Relaxed surfaces of LaYScAlO6 (P42/n)

Miller indices refer to the conventional cell with roughly a = 7.8 Å, c = 7.8 Å. A slab's termination, or an adsorbate's site, needn't be the most stable one. Unless it was free, the lattice is the bulk crystal's, which may come from another functional.

A (110) slab (8 Al, 8 La, 48 O, 8 Sc and 8 Y atoms), relaxed in r2SCAN with the first 32 atoms held:
80
Lattice="7.7458 0 0 0 10.9853 0 0 0 26.2249" pbc="T T F"
Y 1.936 0 11.734
Y 5.809 0 11.734
O 1.852 2.279 11.725
Al 0 2.746 11.734
Sc 3.873 2.746 11.734
O 5.894 3.214 11.743
Y 1.936 5.493 11.734
Y 5.809 5.493 11.734
O 5.894 7.772 11.725
Al 0 8.239 11.734
Sc 3.873 8.239 11.734
O 1.852 8.706 11.743
O 7.377 1.178 12.798
O 0.369 6.671 12.798
O 3.504 4.429 12.912
O 4.242 9.922 12.912
O 0.264 3.796 13.313
O 7.482 9.288 13.313
O 4.137 1.578 13.431
O 3.609 7.071 13.431
O 2.021 0.009 14.013
O 5.725 5.502 14.013
Sc 0 0 14.481
Al 3.873 0 14.481
La 2.112 2.746 14.481
La 5.985 2.746 14.481
Sc 0 5.493 14.481
Al 3.873 5.493 14.481
La 1.761 8.239 14.481
La 5.634 8.239 14.481
O 2.021 5.484 14.948
O 5.725 10.976 14.948
O 7.647 3.553 7.994
O 0.098 9.046 7.994
O 3.738 1.632 8.113
O 4.008 7.124 8.113
O 2.051 5.464 8.765
O 5.694 10.956 8.765
La 5.708 2.674 8.94
La 2.038 8.167 8.94
La 1.869 2.669 8.984
Sc 0.061 5.281 9.008
La 5.877 8.162 8.984
Sc 7.685 10.773 9.008
Al 3.897 0.131 9.153
Al 3.849 5.624 9.153
O 5.731 5.444 9.284
O 2.015 10.937 9.284
O 3.724 3.881 9.95
O 4.022 9.374 9.95
O 7.522 1.626 10.137
O 0.224 7.119 10.137
O 4.086 0.978 10.742
O 0.316 4.318 10.732
O 3.66 6.47 10.742
O 7.43 9.81 10.732
O 0.23 1.704 15.546
O 4.134 3.939 15.512
O 7.516 7.197 15.546
O 3.612 9.431 15.512
O 3.416 1.223 16.02
O 4.329 6.716 16.02
O 7.396 4.289 16.242
O 0.35 9.782 16.242
Al 7.736 2.541 17.138
Al 0.01 8.034 17.138
Y 1.952 0.075 17.195
O 5.844 2.397 17.243
Y 5.794 5.567 17.195
O 1.902 7.889 17.243
Sc 3.865 2.996 17.265
O 1.745 3.133 17.34
Y 1.791 5.483 17.263
Sc 3.881 8.489 17.265
O 6.001 8.626 17.34
Y 5.954 10.976 17.263
O 0.128 0.958 18.072
O 3.889 4.819 18.102
O 7.618 6.451 18.072
O 3.856 10.312 18.102

A (001) slab (8 Al, 8 La, 48 O, 8 Sc and 8 Y atoms), relaxed in r2SCAN with the first 32 atoms held:
80
Lattice="7.7678 0 0 0 7.7678 0 0 0 31.1315" pbc="T T F"
O 5.745 4.241 12.062
O 5.907 7.411 12.062
O 0.324 0.337 13.545
La 5.826 1.942 13.454
O 3.56 3.547 13.545
Y 1.942 1.942 13.629
Y 5.826 5.826 13.629
O 3.547 0.324 13.714
O 0.337 3.56 13.714
La 1.942 5.826 13.805
O 7.411 5.745 15.197
O 4.241 5.907 15.197
O 5.742 0.374 15.302
O 5.91 3.51 15.302
Sc 0 0 15.566
Al 3.884 0 15.566
Al 0 3.884 15.566
Sc 3.884 3.884 15.566
O 1.858 4.258 15.83
O 2.026 7.394 15.83
O 3.527 1.861 15.935
O 0.357 2.023 15.935
La 5.826 1.942 17.326
O 7.431 4.208 17.418
O 4.221 7.444 17.418
Y 1.942 1.942 17.502
Y 5.826 5.826 17.502
O 4.208 4.221 17.587
O 7.444 7.431 17.587
La 1.942 5.826 17.678
O 1.861 0.357 19.07
O 2.023 3.527 19.07
Sc 4.174 4.792 7.547
O 2.932 6.269 7.527
O 5.481 6.183 7.832
O 4.545 1.429 7.862
Al 4.23 7.479 7.981
O 1.233 1.98 8.392
La 6.982 1.851 9.061
O 4.044 4.212 9.362
Y 2.961 2.047 9.563
O 7.401 4.311 9.698
O 3.934 7.434 9.718
La 1.785 5.975 9.882
O 7.489 7.363 9.868
Y 5.899 5.833 10.135
O 2.105 3.618 11.197
O 1.881 0.363 11.336
O 7.365 1.856 11.453
O 4.254 2.076 11.454
Sc 0.084 3.82 11.63
Al 0.039 0.049 11.696
Sc 3.869 0.037 11.728
Al 3.87 3.887 11.785
O 3.586 5.73 11.893
O 0.361 5.902 11.986
O 4.245 2.018 19.146
O 7.47 1.846 19.239
Al 7.754 0.004 19.347
Al 3.923 3.933 19.436
Sc 7.753 3.92 19.404
Sc 3.968 7.703 19.502
O 3.481 5.74 19.679
O 0.37 5.96 19.678
O 5.765 4.247 19.796
O 5.989 7.502 19.934
Y 2.015 1.949 20.997
La 5.669 2.091 21.249
O 3.605 3.48 21.264
O 3.517 0.427 21.434
O 0.051 3.55 21.414
Y 6.845 5.931 21.569
O 0.16 0.328 21.77
La 3.098 5.735 22.071
O 5.117 5.864 22.74
Al 0.346 3.595 23.15
O 1.598 2.299 23.3
O 0.661 5.313 23.27
Sc 0.29 0.908 23.584
O 6.815 2.385 23.604

A (101) slab (8 Al, 8 La, 48 O, 8 Sc and 8 Y atoms), relaxed in r2SCAN with the first 32 atoms held:
80
Lattice="7.7678 0 0 0 10.9697 0 0 0 26.3129" pbc="T T F"
O 1.858 8.282 11.314
La 1.942 10.822 11.64
O 5.907 2.206 11.755
Al 0 2.719 11.764
Sc 3.884 2.719 11.764
O 1.861 3.233 11.774
Y 1.942 5.462 11.764
Al 0 8.204 11.764
Sc 3.884 8.204 11.764
Y 5.826 10.946 11.764
La 5.826 5.586 11.889
O 5.91 8.125 12.215
O 0.357 6.626 12.817
O 0.374 1.217 12.89
O 3.527 6.511 12.932
O 3.51 1.098 13.008
O 7.444 3.788 13.314
O 0.337 9.282 13.305
O 4.221 3.916 13.424
O 3.56 9.392 13.433
O 5.745 10.931 13.993
La 1.942 2.587 14.382
O 5.742 5.905 14.43
Y 5.826 2.711 14.507
Sc 0 5.454 14.507
Al 3.884 5.454 14.507
Y 1.942 8.196 14.507
Sc 0 10.939 14.507
Al 3.884 10.939 14.507
O 2.026 5.003 14.584
La 5.826 8.32 14.631
O 2.023 10.946 15.021
O 0.087 3.583 8.089
O 7.661 8.977 8.088
O 3.792 3.789 8.189
O 4.062 9.203 8.189
O 5.691 5.779 8.529
O 5.703 0.385 8.889
Y 5.813 8.053 8.923
La 2.015 8.214 8.875
La 5.766 2.749 9.016
Sc 7.653 5.344 9.017
Sc 7.708 10.775 9.015
Al 3.966 5.328 9.144
O 2.031 10.579 9.114
Al 3.936 10.767 9.15
Y 1.928 2.999 9.17
O 2.012 5.442 9.36
O 3.566 1.526 9.997
O 4.05 6.996 10.055
O 0.324 1.592 10.18
O 7.443 7.061 10.249
O 7.421 4.246 10.669
O 4.217 4.386 10.661
O 7.428 9.807 10.746
O 4.194 9.946 10.742
O 4.188 1.547 15.544
O 7.492 1.681 15.563
O 3.53 7.009 15.577
O 0.333 7.148 15.579
O 4.236 9.763 16.046
O 4.258 4.344 16.075
O 7.462 4.271 16.233
O 7.502 9.698 16.239
Al 7.739 2.58 17.117
O 1.834 2.941 17.052
La 1.929 5.42 17.149
Al 0.034 7.986 17.143
Sc 3.915 2.599 17.236
O 5.921 7.839 17.165
Y 5.868 5.506 17.346
Sc 3.866 8.002 17.282
Y 1.901 10.848 17.265
La 5.858 0.16 17.426
O 1.827 8.578 17.424
O 5.935 2.706 17.652
O 0.204 0.997 18.056
O 0.088 6.427 18.107
O 3.7 0.784 18.154
O 3.9 6.221 18.201

A (100) slab (8 Al, 8 La, 48 O, 8 Sc and 8 Y atoms), relaxed in r2SCAN with the first 36 atoms held:
80
Lattice="7.7458 0 0 0 7.7678 0 0 0 31.1589" pbc="T T F"
O 0.264 3.51 13.188
O 3.504 7.411 13.191
La 2.112 1.942 13.272
La 5.985 1.942 13.272
Y 1.936 5.826 13.272
Y 5.809 5.826 13.272
O 0.264 0.374 13.356
O 3.504 4.241 13.353
O 4.137 2.026 14.84
O 5.725 4.221 14.89
O 0.369 5.907 14.857
O 5.894 7.444 14.877
Al 0 0 15.214
Sc 3.873 0 15.214
Sc 0 3.884 15.214
Al 3.873 3.884 15.214
O 2.021 3.547 15.538
O 1.852 0.324 15.551
O 7.377 1.861 15.571
O 3.609 5.742 15.588
O 4.242 3.527 17.075
O 7.482 7.394 17.072
O 4.242 0.357 17.237
Y 1.936 1.942 17.156
Y 5.809 1.942 17.156
O 7.482 4.258 17.24
La 1.761 5.826 17.156
La 5.634 5.826 17.156
O 7.377 2.023 18.741
O 3.609 5.91 18.724
O 2.021 0.337 18.774
O 1.852 3.56 18.761
Sc 0 0 19.098
Al 3.873 0 19.098
Al 0 3.884 19.098
Sc 3.873 3.884 19.098
O 3.367 5.879 8.04
La 5.313 5.953 9.123
O 7.323 7.652 9.204
La 1.653 5.747 9.338
Y 6.129 2.014 9.374
O 4.334 3.341 9.356
O 7.364 4.086 9.36
O 4.394 0.501 9.509
Y 2.693 1.881 9.609
O 2.047 0.266 10.92
O 1.88 3.546 10.876
O 3.637 5.916 10.906
O 7.314 2.017 11.123
Sc 3.948 3.941 11.347
Al 7.729 3.875 11.276
Sc 7.727 7.756 11.255
Al 3.933 7.728 11.369
O 0.397 5.726 11.623
O 3.99 1.862 11.7
O 5.901 4.191 11.726
O 5.732 7.453 11.733
O 5.903 4.192 19.447
O 4.105 1.852 19.517
O 0.383 5.738 19.487
O 5.722 7.436 19.453
La 1.986 1.908 20.93
O 0.244 0.327 21.049
O 0.226 3.545 21.016
O 3.527 7.368 21.032
La 5.968 1.92 21.109
O 3.581 4.405 21.064
Y 5.88 5.797 21.105
Y 1.797 5.846 21.279
O 3.826 2.01 22.548
O 7.67 5.881 22.524
Al 3.808 3.773 22.708
O 5.819 7.647 22.686
Al 0.008 0.004 22.831
O 5.556 4.116 22.796
Sc 3.792 0.099 22.936
Sc 0.075 3.832 23.048
O 7.663 1.838 23.15
O 1.839 7.546 23.111
O 2.139 4.192 23.162
